Relaxed structures: Im-3m Ta(110) on P6322 CaTa4O11(11-20)

18 cells of Ta(110) on 1 of CaTa4O11(11-20), with [1-1-3] along [1-100]; the film is strained by −0.2% and −4.3% in the plane and +2.3% along its normal. The learned potential PET-MAD placed the film on the substrate, for up to three pairs of terminations. DFT then relaxed up to 6 Å on each side of the interface, with the rest of the substrate held and the rest of the film rigid, and the same atoms of each slab alone.

The interface (Ca12O132Ta138), relaxed in r2SCAN+rVV10:
282
Lattice="10.7429 0 0 0 12.2757 0 0 0 43.2" pbc="T T F"
O 1.983 4.769 6.587
O 8.697 7.563 6.649
O 2.785 1.218 7.229
O 7.842 10.995 7.289
O 8.667 4.186 7.562
O 1.931 8.107 7.58
Ta 8.698 6.116 7.714
Ta 1.929 6.174 7.708
O 5.326 0.01 7.756
Ca 1.54 2.941 7.906
O 10.681 6.133 8.015
Ca 9.132 9.335 8.034
O 7.667 1.763 8.174
O 2.982 10.507 8.197
Ta 7.121 0.006 8.349
O 10.337 1.727 8.297
O 0.325 10.58 8.333
Ta 3.526 12.258 8.343
O 6.87 6.218 8.448
O 3.664 6.14 8.574
Ta 10.719 0.029 9.01
Ta 8.74 3.124 9.207
Ta 1.848 9.158 9.225
O 1.789 0.527 9.428
O 8.907 11.811 9.429
O 1.652 5.329 9.468
O 8.924 6.783 9.533
O 0.397 8.047 9.835
O 10.189 4.198 9.855
O 7.52 4.226 10.199
O 6.646 12.14 10.236
O 4.022 0.112 10.251
Ta 10.678 6.1 10.273
Ta 7.062 6.22 10.345
O 3.058 8.116 10.264
Ta 3.285 6.057 10.477
O 5.243 6.164 10.732
O 8.643 1.877 10.793
O 1.964 10.438 10.798
O 3.452 4.225 10.946
O 7.225 8.051 10.907
O 10.72 0.056 10.996
Ta 2.003 0.028 11.418
Ta 8.716 12.262 11.422
O 2.342 1.89 11.575
O 8.379 10.402 11.553
O 1.395 6.212 11.662
Ta 5.355 12.267 11.717
O 9.559 6.038 11.815
O 5.101 1.914 11.964
O 5.634 10.356 11.979
O 7.147 5.731 12.424
O 7.152 0.492 12.517
Ta 3.578 3.072 12.487
Ca 7.159 3.143 12.461
O 3.589 6.582 12.482
Ca 3.574 9.15 12.465
Ta 7.166 9.179 12.473
O 3.57 11.773 12.519
O 5.079 4.222 13.098
O 5.664 8.054 13.098
O 1.33 0 13.273
O 9.413 0 13.273
Ta 5.371 6.138 13.375
O 2.318 4.222 13.505
O 8.425 8.054 13.505
Ta 1.932 6.138 13.62
Ta 8.811 6.138 13.62
O 8.717 4.222 14.012
O 0 6.138 14.04
O 2.026 8.054 14.012
O 5.371 0 14.07
O 3.346 1.916 14.098
O 7.397 10.359 14.098
Ta 3.439 0 14.49
Ta 7.303 0 14.49
O 7.69 1.916 14.605
O 3.053 10.359 14.605
Ta 0 0 14.736
O 4.041 6.138 14.838
O 6.702 6.138 14.838
O 10.45 1.916 15.013
O 0.293 10.359 15.013
O 1.79 0.428 15.606
Ca 1.79 3.069 15.606
Ta 8.952 3.069 15.606
O 1.79 5.71 15.606
O 8.952 6.566 15.606
Ta 1.79 9.207 15.606
Ca 8.952 9.207 15.606
O 8.952 11.848 15.606
O 10.45 4.222 16.199
O 0.293 8.054 16.199
O 4.041 0 16.374
O 6.702 0 16.374
Ta 0 6.138 16.476
O 7.69 4.222 16.606
O 3.053 8.054 16.606
Ta 3.439 6.138 16.721
Ta 7.303 6.138 16.721
O 3.346 4.222 17.113
O 5.371 6.138 17.142
O 7.397 8.054 17.113
O 0 0 17.171
O 8.717 1.916 17.199
O 2.026 10.359 17.199
Ta 1.932 0 17.591
Ta 8.811 0 17.591
O 2.318 1.916 17.707
O 8.425 10.359 17.707
Ta 5.371 0 17.837
O 1.33 6.138 17.939
O 9.413 6.138 17.939
O 5.079 1.916 18.114
O 5.664 10.359 18.114
O 7.162 0.428 18.707
Ta 3.581 3.069 18.707
Ca 7.162 3.069 18.707
O 7.162 5.71 18.707
O 3.581 6.566 18.707
Ca 3.581 9.207 18.707
Ta 7.162 9.207 18.707
O 3.581 11.848 18.707
O 5.079 4.222 19.3
O 5.664 8.054 19.3
O 1.33 0 19.475
O 9.413 0 19.475
Ta 5.371 6.138 19.577
O 2.318 4.222 19.707
O 8.425 8.054 19.707
Ta 1.932 6.138 19.823
Ta 8.811 6.138 19.823
O 0.012 6.11 20.148
O 1.994 8.076 20.134
O 8.717 4.203 20.169
O 3.325 1.897 20.303
O 7.403 10.375 20.307
O 5.367 12.274 20.34
Ta 7.288 0.013 20.71
Ta 3.433 12.248 20.704
O 7.667 1.926 20.801
O 3.068 10.34 20.771
Ta 10.735 12.274 20.944
O 4.025 6.078 21.012
O 6.759 6.187 21.033
O 10.462 1.925 21.191
O 0.246 10.329 21.178
Ca 1.723 3.078 21.739
Ta 1.74 9.174 21.725
O 1.793 0.293 21.793
Ta 8.967 3.093 21.757
O 9.007 6.542 21.798
Ca 8.978 9.193 21.777
O 8.931 11.925 21.812
O 1.767 5.836 21.866
O 10.437 4.239 22.382
O 0.321 8.038 22.466
O 6.698 0.045 22.666
O 3.091 8.033 22.667
O 4.025 12.243 22.675
O 7.7 4.26 22.752
Ta 0.001 6.119 22.831
Ta 3.465 6.139 22.908
Ta 7.407 6.193 22.954
O 5.395 6.095 23.211
O 10.728 0.029 23.346
O 7.471 8.114 23.287
O 2.078 10.3 23.304
O 8.686 1.974 23.374
O 3.046 4.286 23.354
O 2.194 1.833 23.719
Ta 8.805 0.081 23.8
O 8.492 10.448 23.837
Ta 1.929 12.167 23.803
O 9.248 6.342 24.111
Ta 5.355 0.059 24.15
O 0.938 5.834 24.447
Ca 3.579 9.105 24.609
Ca 7.08 3.189 24.677
Ta 3.331 2.967 24.784
Ta 7.196 9.357 24.806
O 4.989 1.792 24.912
O 3.407 6.69 24.903
O 5.598 10.577 24.927
O 7.226 0.438 25.014
O 7.187 5.657 25.016
O 5.685 8.114 25.141
O 3.485 11.976 25.079
O 4.812 4.221 25.195
Ta 5.287 6.15 25.354
O 1.185 11.63 25.551
O 9.54 0.137 25.747
Ta 9.006 6.621 26.081
Ta 1.039 5.571 26.421
Ta 2.5 0.097 26.98
Ta 10.672 11.023 27.044
Ta 7.81 12.238 26.992
Ta 4.922 1.407 27.108
Ta 5.399 10.907 27.108
Ta 10.228 1.517 27.239
Ta 1.968 2.891 27.242
Ta 4.426 4.169 27.249
Ta 5.844 8.175 27.23
Ta 3.41 6.822 27.273
Ta 0.378 8.201 27.32
Ta 8.373 9.279 27.294
Ta 9.641 4.187 27.393
Ta 6.864 5.588 27.522
Ta 2.902 9.552 27.631
Ta 7.289 2.71 27.701
Ta 10.393 6.207 29.359
Ta 0.958 0.754 29.54
Ta 3.892 11.643 29.526
Ta 6.317 0.638 29.553
Ta 3.346 2.062 29.592
Ta 0.367 3.428 29.617
Ta 2.716 4.818 29.56
Ta 2.044 7.545 29.617
Ta 7.508 7.52 29.62
Ta 6.858 10.238 29.593
Ta 1.425 10.324 29.604
Ta 9.262 11.604 29.552
Ta 8.783 2.016 29.692
Ta 5.692 3.426 29.719
Ta 5.067 6.176 29.673
Ta 4.464 8.89 29.699
Ta 9.843 8.954 29.675
Ta 8.097 4.75 29.756
Ta 2.405 0.029 32.026
Ta 7.777 0.029 32.026
Ta 4.793 1.393 32.026
Ta 10.164 1.393 32.026
Ta 1.808 2.756 32.026
Ta 7.18 2.756 32.026
Ta 4.196 4.12 32.026
Ta 9.567 4.12 32.026
Ta 1.212 5.484 32.026
Ta 6.583 5.484 32.026
Ta 3.599 6.848 32.026
Ta 8.97 6.848 32.026
Ta 0.615 8.212 32.026
Ta 5.986 8.212 32.026
Ta 3.002 9.576 32.026
Ta 8.374 9.576 32.026
Ta 0.018 10.94 32.026
Ta 5.389 10.94 32.026
Ta 0.914 0.713 34.431
Ta 6.285 0.713 34.431
Ta 3.301 2.077 34.431
Ta 8.673 2.077 34.431
Ta 0.317 3.441 34.431
Ta 5.689 3.441 34.431
Ta 2.705 4.805 34.431
Ta 8.076 4.805 34.431
Ta 5.092 6.169 34.431
Ta 10.463 6.169 34.431
Ta 2.108 7.533 34.431
Ta 7.479 7.533 34.431
Ta 4.495 8.897 34.431
Ta 9.867 8.897 34.431
Ta 1.511 10.261 34.431
Ta 6.882 10.261 34.431
Ta 3.898 11.625 34.431
Ta 9.27 11.625 34.431
Ta 2.405 0.034 36.691
Ta 7.777 0.034 36.691
Ta 4.793 1.398 36.691
Ta 10.164 1.398 36.691
Ta 1.809 2.761 36.691
Ta 7.18 2.761 36.691
Ta 4.196 4.125 36.691
Ta 9.567 4.125 36.691
Ta 1.212 5.489 36.691
Ta 6.583 5.489 36.691
Ta 3.599 6.853 36.691
Ta 8.97 6.853 36.691
Ta 0.615 8.217 36.691
Ta 5.986 8.217 36.691
Ta 3.002 9.581 36.691
Ta 8.374 9.581 36.691
Ta 0.018 10.945 36.691
Ta 5.389 10.945 36.691

The strained slab of Im-3m Ta(110) alone (Ta90), relaxed in r2SCAN+rVV10:
90
Lattice="10.7429 0 0 0 12.2757 0 0 0 22.4" pbc="T T F"
Ta 1.287 0.276 6.523
Ta 6.659 0.276 6.523
Ta 4.271 1.64 6.523
Ta 9.643 1.64 6.523
Ta 1.884 3.004 6.523
Ta 7.256 3.004 6.523
Ta 4.869 4.368 6.523
Ta 10.24 4.368 6.523
Ta 2.481 5.732 6.523
Ta 7.853 5.732 6.523
Ta 0.094 7.096 6.523
Ta 5.465 7.096 6.523
Ta 3.078 8.46 6.523
Ta 8.449 8.46 6.523
Ta 0.691 9.824 6.523
Ta 6.062 9.824 6.523
Ta 3.675 11.188 6.523
Ta 9.046 11.188 6.523
Ta 2.779 0.958 8.825
Ta 8.151 0.958 8.825
Ta 0.392 2.321 8.825
Ta 5.763 2.322 8.825
Ta 3.376 3.686 8.825
Ta 8.748 3.686 8.825
Ta 0.989 5.049 8.825
Ta 6.36 5.05 8.825
Ta 3.973 6.413 8.825
Ta 9.345 6.413 8.825
Ta 1.586 7.777 8.825
Ta 6.957 7.777 8.825
Ta 4.57 9.141 8.825
Ta 9.941 9.141 8.825
Ta 2.183 10.505 8.825
Ta 7.554 10.505 8.825
Ta 5.167 11.869 8.825
Ta 10.538 11.869 8.825
Ta 1.288 0.275 11.203
Ta 6.659 0.275 11.203
Ta 4.272 1.639 11.203
Ta 9.643 1.639 11.203
Ta 1.885 3.003 11.203
Ta 7.256 3.003 11.203
Ta 4.869 4.367 11.203
Ta 10.24 4.367 11.203
Ta 2.482 5.731 11.203
Ta 7.853 5.731 11.203
Ta 0.094 7.095 11.203
Ta 5.466 7.095 11.203
Ta 3.078 8.459 11.203
Ta 8.45 8.459 11.203
Ta 0.691 9.822 11.203
Ta 6.063 9.822 11.203
Ta 3.675 11.187 11.203
Ta 9.047 11.187 11.203
Ta 2.781 0.954 13.607
Ta 8.152 0.954 13.607
Ta 0.394 2.318 13.607
Ta 5.765 2.318 13.607
Ta 3.378 3.682 13.607
Ta 8.749 3.682 13.607
Ta 0.99 5.046 13.607
Ta 6.362 5.046 13.607
Ta 3.974 6.41 13.607
Ta 9.346 6.41 13.607
Ta 1.587 7.774 13.607
Ta 6.959 7.774 13.607
Ta 4.571 9.138 13.607
Ta 9.943 9.138 13.607
Ta 2.184 10.502 13.607
Ta 7.555 10.502 13.607
Ta 5.168 11.866 13.607
Ta 10.54 11.866 13.607
Ta 1.288 0.27 15.867
Ta 6.66 0.27 15.867
Ta 4.272 1.634 15.867
Ta 9.644 1.634 15.867
Ta 1.885 2.998 15.867
Ta 7.256 2.998 15.867
Ta 4.869 4.362 15.867
Ta 10.24 4.362 15.867
Ta 2.482 5.726 15.867
Ta 7.853 5.726 15.867
Ta 0.094 7.09 15.867
Ta 5.466 7.09 15.867
Ta 3.079 8.454 15.867
Ta 8.45 8.454 15.867
Ta 0.691 9.818 15.867
Ta 6.063 9.818 15.867
Ta 3.675 11.181 15.867
Ta 9.047 11.181 15.867

The interface (Ca12O132Ta138), relaxed in r2SCAN+rVV10:
282
Lattice="10.7429 0 0 0 12.2757 0 0 0 43.2" pbc="T T F"
O 4.411 1.654 6.737
O 6.337 10.621 6.742
O 9.409 5.312 6.859
O 1.32 6.941 6.853
Ta 5.375 -0.001 7.289
O 6.992 0.91 7.658
O 3.749 11.377 7.67
Ca 7.361 3.242 7.903
O 6.97 5.642 7.874
O 3.769 6.638 7.883
Ca 3.389 9.039 7.914
Ta 3.685 3.005 7.961
O 2.285 4.222 7.985
O 8.464 8.045 7.975
Ta 7.066 9.264 7.959
O 5.163 4.028 8.268
O 5.585 8.247 8.275
Ta 8.939 5.995 8.383
Ta 1.804 6.277 8.38
O 9.233 0.004 8.584
O 1.512 12.274 8.587
Ta 5.373 6.138 8.833
O 0.001 6.135 9.174
O 5.378 12.271 9.23
O 8.783 4.226 9.281
O 1.95 8.054 9.273
O 3.383 1.999 9.447
O 7.375 10.27 9.442
Ta 7.479 0.179 9.681
Ta 3.265 12.1 9.681
Ta -0.001 -0.001 9.756
O 7.626 2.018 9.896
O 3.116 10.26 9.9
O 10.436 1.911 10.207
O 4.226 5.542 10.217
O 6.528 6.726 10.215
O 0.307 10.365 10.205
O 1.796 5.721 10.748
O 1.792 0.446 10.847
O 8.953 6.561 10.75
O 8.951 11.832 10.846
Ta 9.021 3.133 10.896
Ta 1.722 9.14 10.894
Ca 1.727 3.035 10.992
Ca 9.018 9.238 10.997
O 6.713 0.038 11.538
O 10.499 4.184 11.532
O 0.245 8.094 11.535
O 4.034 12.24 11.539
Ta 0.004 6.138 11.613
O 7.66 4.26 11.776
O 3.085 8.014 11.771
Ta 3.416 6.071 11.923
Ta 7.337 6.202 11.925
O 0 0 12.386
O 8.717 1.916 12.415
O 3.262 4.186 12.374
O 5.371 6.138 12.357
O 7.478 8.091 12.372
O 2.026 10.359 12.415
Ta 1.932 0 12.807
Ta 8.811 0 12.807
O 2.318 1.916 12.922
O 8.425 10.359 12.922
Ta 5.371 0 13.052
O 1.33 6.138 13.154
O 9.413 6.138 13.154
O 5.079 1.916 13.329
O 5.664 10.359 13.329
O 7.162 0.428 13.922
Ta 3.581 3.069 13.922
Ca 7.162 3.069 13.922
O 7.162 5.71 13.922
O 3.581 6.566 13.922
Ca 3.581 9.207 13.922
Ta 7.162 9.207 13.922
O 3.581 11.848 13.922
O 5.079 4.222 14.515
O 5.664 8.054 14.515
O 1.33 0 14.69
O 9.413 0 14.69
Ta 5.371 6.138 14.792
O 2.318 4.222 14.922
O 8.425 8.054 14.922
Ta 1.932 6.138 15.038
Ta 8.811 6.138 15.038
O 8.717 4.222 15.43
O 2.026 8.054 15.43
O 5.371 0 15.488
O 3.346 1.916 15.516
O 0 6.138 15.458
O 7.397 10.359 15.516
Ta 3.439 0 15.908
Ta 7.303 0 15.908
O 7.69 1.916 16.023
O 3.053 10.359 16.023
Ta 0 0 16.153
O 4.041 6.138 16.255
O 6.702 6.138 16.255
O 10.45 1.916 16.43
O 0.293 10.359 16.43
O 1.79 0.428 17.023
Ca 1.79 3.069 17.023
Ta 8.952 3.069 17.023
O 1.79 5.71 17.023
O 8.952 6.566 17.023
Ta 1.79 9.207 17.023
Ca 8.952 9.207 17.023
O 8.952 11.848 17.023
O 10.45 4.222 17.617
O 0.293 8.054 17.617
O 4.041 0 17.791
O 6.702 0 17.791
Ta 0 6.138 17.893
O 7.69 4.222 18.024
O 3.053 8.054 18.024
Ta 3.439 6.138 18.139
Ta 7.303 6.138 18.139
O 3.346 4.222 18.531
O 7.397 8.054 18.531
O 0 0 18.589
O 8.717 1.916 18.617
O 5.371 6.138 18.559
O 2.026 10.359 18.617
Ta 1.932 0 19.009
Ta 8.811 0 19.009
O 2.318 1.916 19.124
O 8.425 10.359 19.124
Ta 5.371 0 19.254
O 1.33 6.138 19.357
O 9.413 6.138 19.357
O 5.079 1.916 19.531
O 5.664 10.359 19.531
O 7.138 0.465 20.13
Ta 3.584 3.057 20.148
Ca 7.141 3.145 20.126
O 7.179 5.689 20.124
O 3.562 6.579 20.124
Ta 7.157 9.188 20.145
Ca 3.567 9.217 20.162
O 3.643 11.901 20.219
O 5.083 4.232 20.689
O 5.651 8.06 20.706
O 1.206 12.223 20.788
O 9.327 0.04 20.922
Ta 5.367 6.139 20.99
O 2.314 4.214 21.191
O 8.428 8.026 21.174
Ta 1.915 6.125 21.259
Ta 8.835 6.133 21.264
O 0.001 6.11 21.539
O 3.569 1.946 21.744
O 2.094 8.038 21.744
O 7.367 10.315 21.713
O 8.609 4.225 21.766
Ta 7.452 0.014 22.008
O 5.541 12.244 22.089
Ta 0.039 0.025 22.33
Ta 3.628 0.025 22.279
O 3.072 10.414 22.348
O 4.01 6.113 22.423
O 6.717 6.168 22.43
O 7.616 1.855 22.512
O 10.343 1.954 22.561
O 0.334 10.352 22.582
O 1.869 0.704 23
O 8.863 11.701 23.204
Ca 1.794 3.131 23.275
Ta 8.993 3.114 23.345
O 1.723 5.785 23.348
O 9.02 6.506 23.347
Ta 1.749 9.2 23.281
Ca 8.969 9.204 23.287
O 0.251 8.088 23.839
O 10.51 4.198 23.884
O 3.9 12.261 24.199
Ta 0.003 6.157 24.277
O 0.122 0.047 24.378
Ta 3.45 6.128 24.364
Ta 7.285 6.217 24.363
O 7.91 4.36 24.631
O 2.828 7.988 24.588
O 5.367 6.175 24.746
O 7.558 8.039 24.938
O 1.83 10.37 24.931
Ta 2.095 0.058 24.959
O 8.938 1.971 24.974
O 3.187 4.314 24.963
Ta 9.019 0.004 25.19
O 7.058 11.868 25.341
O 1.755 2.013 25.651
O 9.207 10.211 25.707
Ta 8.374 4.806 26.786
Ta 2.364 7.536 26.778
Ta 0.583 3.436 26.949
Ta 2.932 4.854 26.94
Ta 5.368 6.183 26.854
Ta 7.801 7.485 26.93
Ta 7.24 10.326 26.896
Ta 6.575 0.689 27.035
Ta 10.176 8.889 27.004
Ta 1.798 10.264 27.015
Ta 3.502 2.047 27.06
Ta 8.97 2.102 27.122
Ta 0.006 6.152 27.06
Ta 5.972 3.456 27.249
Ta 4.772 8.891 27.242
Ta 4.153 11.683 27.172
Ta 1.115 0.735 27.369
Ta 9.618 11.56 27.538
Ta 6.882 5.493 29.341
Ta 5.077 1.432 29.432
Ta 2.115 2.81 29.403
Ta 4.478 4.169 29.423
Ta 9.848 4.166 29.387
Ta 1.482 5.489 29.436
Ta 3.871 6.859 29.358
Ta 9.271 6.852 29.432
Ta 0.919 8.172 29.403
Ta 6.266 8.176 29.4
Ta 8.623 9.518 29.421
Ta 3.287 9.559 29.444
Ta 5.661 10.92 29.406
Ta 2.715 0.029 29.519
Ta 7.995 0.059 29.546
Ta 10.434 1.438 29.542
Ta 7.465 2.798 29.451
Ta 0.34 10.882 29.561
Ta 1.199 0.717 31.838
Ta 6.57 0.717 31.838
Ta 3.586 2.081 31.838
Ta 8.958 2.081 31.838
Ta 0.602 3.445 31.838
Ta 5.973 3.445 31.838
Ta 2.989 4.809 31.838
Ta 8.361 4.809 31.838
Ta 0.005 6.173 31.838
Ta 5.377 6.173 31.838
Ta 2.393 7.537 31.838
Ta 7.764 7.537 31.838
Ta 4.78 8.901 31.838
Ta 10.151 8.901 31.838
Ta 1.796 10.265 31.838
Ta 7.167 10.265 31.838
Ta 4.183 11.629 31.838
Ta 9.554 11.629 31.838
Ta 2.692 0.038 34.242
Ta 8.063 0.038 34.242
Ta 5.079 1.402 34.242
Ta 10.45 1.402 34.242
Ta 2.095 2.766 34.242
Ta 7.466 2.766 34.242
Ta 4.482 4.13 34.242
Ta 9.854 4.13 34.242
Ta 1.498 5.494 34.242
Ta 6.87 5.494 34.242
Ta 3.885 6.858 34.242
Ta 9.257 6.858 34.242
Ta 0.901 8.222 34.242
Ta 6.273 8.222 34.242
Ta 3.289 9.586 34.242
Ta 8.66 9.586 34.242
Ta 0.304 10.95 34.242
Ta 5.676 10.95 34.242
Ta 1.199 0.722 36.503
Ta 6.57 0.722 36.503
Ta 3.586 2.086 36.503
Ta 8.958 2.086 36.503
Ta 0.602 3.45 36.503
Ta 5.974 3.45 36.503
Ta 2.989 4.814 36.503
Ta 8.361 4.814 36.503
Ta 0.005 6.178 36.503
Ta 5.377 6.178 36.503
Ta 2.393 7.542 36.503
Ta 7.764 7.542 36.503
Ta 4.78 8.906 36.503
Ta 10.151 8.906 36.503
Ta 1.796 10.27 36.503
Ta 7.167 10.27 36.503
Ta 4.183 11.634 36.503
Ta 9.555 11.634 36.503

The interface (Ca12O132Ta138), relaxed in r2SCAN+rVV10:
282
Lattice="10.7429 0 0 0 12.2757 0 0 0 43.2" pbc="T T F"
O 5.37 0.006 6.869
O 3.036 1.627 6.961
O 7.697 10.645 6.966
O 7.832 1.821 7.432
O 2.901 10.46 7.423
Ta 3.602 0.031 7.566
Ta 7.137 12.245 7.568
O 10.485 1.807 7.688
O 0.252 10.463 7.687
O 4.649 6.042 8.059
O 6.097 6.24 8.059
Ta 10.742 12.272 8.197
Ca 1.851 3.229 8.427
Ca 8.885 9.044 8.429
O 1.816 5.648 8.492
O 8.926 6.63 8.491
O 1.81 0.277 8.641
Ta 8.912 2.917 8.647
Ta 1.831 9.356 8.644
O 8.928 11.999 8.645
O 10.365 4.225 8.8
O 0.378 8.052 8.802
O 7.659 4.176 9.271
O 3.086 8.096 9.264
O 4.067 0.08 9.409
Ta 0.002 6.137 9.379
O 6.657 12.199 9.402
Ta 3.465 6.107 9.598
Ta 7.286 6.167 9.597
O 3.392 4.188 10.064
O 7.35 8.088 10.065
O 8.831 1.957 10.212
O 1.916 10.316 10.209
O 0.001 12.274 10.181
O 5.372 6.136 10.355
Ta 2.008 0.11 10.645
O 2.268 1.956 10.632
O 8.469 10.322 10.636
Ta 8.736 12.165 10.648
Ta 5.371 0 10.931
O 9.465 6.08 10.864
O 1.272 6.192 10.867
O 5.07 1.913 11.105
O 5.671 10.361 11.107
O 7.213 5.664 11.613
O 3.528 6.615 11.61
O 7.167 0.5 11.664
Ta 3.614 3.138 11.7
Ta 7.125 9.136 11.701
O 3.574 11.776 11.666
Ca 7.158 3.138 11.772
Ca 3.582 9.139 11.773
O 5.093 4.186 12.343
O 5.646 8.091 12.344
O 1.324 0.019 12.414
O 9.418 12.26 12.416
Ta 5.371 6.138 12.531
O 2.318 4.222 12.661
O 8.425 8.054 12.661
Ta 1.932 6.138 12.776
Ta 8.811 6.138 12.776
O 5.371 0 13.226
O 8.717 4.222 13.168
O 0 6.138 13.197
O 2.026 8.054 13.168
O 3.346 1.916 13.254
O 7.397 10.359 13.254
Ta 3.439 0 13.647
Ta 7.303 0 13.647
O 7.69 1.916 13.762
O 3.053 10.359 13.762
Ta 0 0 13.892
O 4.041 6.138 13.994
O 6.702 6.138 13.994
O 10.45 1.916 14.169
O 0.293 10.359 14.169
O 1.79 0.428 14.762
Ca 1.79 3.069 14.762
Ta 8.952 3.069 14.762
O 1.79 5.71 14.762
O 8.952 6.566 14.762
Ta 1.79 9.207 14.762
Ca 8.952 9.207 14.762
O 8.952 11.848 14.762
O 10.45 4.222 15.355
O 0.293 8.054 15.355
O 4.041 0 15.53
O 6.702 0 15.53
Ta 0 6.138 15.632
O 7.69 4.222 15.763
O 3.053 8.054 15.763
Ta 3.439 6.138 15.878
Ta 7.303 6.138 15.878
O 0 0 16.328
O 3.346 4.222 16.27
O 5.371 6.138 16.298
O 7.397 8.054 16.27
O 8.717 1.916 16.356
O 2.026 10.359 16.356
Ta 1.932 0 16.748
Ta 8.811 0 16.748
O 2.318 1.916 16.863
O 8.425 10.359 16.863
Ta 5.371 0 16.993
O 1.33 6.138 17.095
O 9.413 6.138 17.095
O 5.079 1.916 17.27
O 5.664 10.359 17.27
O 7.162 0.428 17.863
Ta 3.581 3.069 17.863
Ca 7.162 3.069 17.863
O 7.162 5.71 17.863
O 3.581 6.566 17.863
Ca 3.581 9.207 17.863
Ta 7.162 9.207 17.863
O 3.581 11.848 17.863
O 5.079 4.222 18.456
O 5.664 8.054 18.456
O 1.33 0 18.631
O 9.413 0 18.631
Ta 5.371 6.138 18.733
O 2.318 4.222 18.864
O 8.425 8.054 18.864
Ta 1.932 6.138 18.979
Ta 8.811 6.138 18.979
O 5.371 0 19.429
O 8.717 4.222 19.371
O 0 6.138 19.399
O 2.026 8.054 19.371
O 3.346 1.916 19.457
O 7.397 10.359 19.457
Ta 3.439 0 19.849
Ta 7.303 0 19.849
O 7.702 1.907 19.941
O 3.017 10.361 19.9
Ta 0.01 0.037 20.099
O 3.982 6.099 20.149
O 6.667 6.148 20.171
O 10.461 1.908 20.434
O 0.238 10.382 20.36
O 1.791 5.603 20.935
O 8.91 6.648 20.872
Ta 1.72 9.256 20.904
Ta 8.908 3.107 20.987
Ca 8.892 9.282 21.037
O 1.747 0.314 21.074
Ca 1.725 2.909 21.13
O 8.995 11.93 21.069
O 0.236 8.099 21.419
O 10.445 4.199 21.54
Ta 10.706 6.164 21.671
O 4.135 12.184 21.66
O 6.768 0.061 21.8
O 3.08 8.062 21.837
O 7.627 4.217 21.881
Ta 3.373 6.191 22.026
Ta 7.296 6.264 22.058
O 5.286 6.037 22.396
O 7.287 8.099 22.399
O 8.682 1.953 22.608
O 1.985 10.297 22.568
O 2.958 4.407 23.007
O 9.292 6.074 23.025
O 10.649 12.272 23.017
O 1.2 6.415 23.124
Ta 8.69 0.09 23.17
O 5.662 10.282 23.221
O 8.423 10.463 23.234
Ta 5.303 12.188 23.154
O 2.355 1.579 23.263
O 4.965 1.847 23.412
Ta 1.759 12.052 23.377
Ca 7.004 3.056 23.811
Ca 3.727 9.16 23.771
O 7.12 5.751 24.008
O 3.486 6.667 24.008
Ta 7.098 9.385 24.248
O 6.973 0.46 24.276
Ta 3.578 2.851 24.311
O 3.643 11.556 24.274
O 5.146 4.127 24.594
O 5.703 8.028 24.646
Ta 1.906 5.404 24.671
Ta 5.258 6.118 24.661
O 8.492 8.098 24.731
O 1.647 3.472 24.844
Ta 8.881 6.196 24.97
O 9.273 0.362 25.194
O 1.249 11.387 25.206
O 10.737 5.625 25.313
O 8.49 4.219 25.69
O 1.987 7.14 25.881
Ta 6.664 0.342 26.411
Ta 3.846 11.354 26.391
Ta 9.809 1.615 26.763
Ta 1.93 3.082 26.832
Ta 5.037 4.234 26.763
Ta 8.595 8.506 26.773
Ta 0.692 9.958 26.758
Ta 9.074 11.257 26.788
Ta 1.406 0.345 26.906
Ta 6.223 10.055 26.926
Ta 4.263 1.647 26.976
Ta 10.259 4.419 27.011
Ta 0.263 7.124 27.013
Ta 5.576 7.34 27.038
Ta 7.447 2.987 27.096
Ta 3.062 8.594 27.061
Ta 2.882 5.715 27.219
Ta 7.745 5.738 27.267
Ta 8.237 0.962 29.198
Ta 2.25 10.624 29.155
Ta 5.237 11.93 29.224
Ta 2.855 1.021 29.3
Ta 0.49 2.337 29.287
Ta 5.844 2.314 29.311
Ta 3.486 3.715 29.322
Ta 7.054 7.885 29.33
Ta 10.024 9.235 29.255
Ta 4.651 9.263 29.321
Ta 7.652 10.579 29.256
Ta 10.603 11.92 29.26
Ta 8.859 3.698 29.375
Ta 1.085 5.09 29.351
Ta 6.408 5.063 29.375
Ta 4.077 6.541 29.427
Ta 9.446 6.497 29.379
Ta 1.657 7.88 29.352
Ta 1.371 0.337 31.698
Ta 6.742 0.337 31.698
Ta 4.355 1.701 31.698
Ta 9.726 1.701 31.698
Ta 1.968 3.065 31.698
Ta 7.339 3.065 31.698
Ta 4.952 4.429 31.698
Ta 10.323 4.429 31.698
Ta 2.564 5.793 31.698
Ta 7.936 5.793 31.698
Ta 0.177 7.157 31.698
Ta 5.548 7.157 31.698
Ta 3.161 8.521 31.698
Ta 8.533 8.521 31.698
Ta 0.774 9.885 31.698
Ta 6.145 9.885 31.698
Ta 3.758 11.249 31.698
Ta 9.13 11.249 31.698
Ta 2.864 1.017 34.102
Ta 8.235 1.017 34.102
Ta 0.476 2.381 34.102
Ta 5.848 2.381 34.102
Ta 3.46 3.744 34.102
Ta 8.832 3.744 34.102
Ta 1.073 5.109 34.102
Ta 6.445 5.109 34.102
Ta 4.057 6.472 34.102
Ta 9.429 6.472 34.102
Ta 1.67 7.836 34.102
Ta 7.041 7.836 34.102
Ta 4.654 9.2 34.102
Ta 10.025 9.2 34.102
Ta 2.267 10.564 34.102
Ta 7.638 10.564 34.102
Ta 5.251 11.928 34.102
Ta 10.622 11.928 34.102
Ta 1.371 0.332 36.362
Ta 6.742 0.332 36.362
Ta 4.355 1.696 36.362
Ta 9.726 1.696 36.362
Ta 1.968 3.06 36.362
Ta 7.339 3.06 36.362
Ta 4.952 4.424 36.362
Ta 10.323 4.424 36.362
Ta 2.564 5.788 36.362
Ta 7.936 5.788 36.362
Ta 0.177 7.152 36.362
Ta 5.549 7.152 36.362
Ta 3.161 8.516 36.362
Ta 8.533 8.516 36.362
Ta 0.774 9.88 36.362
Ta 6.145 9.88 36.362
Ta 3.758 11.244 36.362
Ta 9.13 11.244 36.362
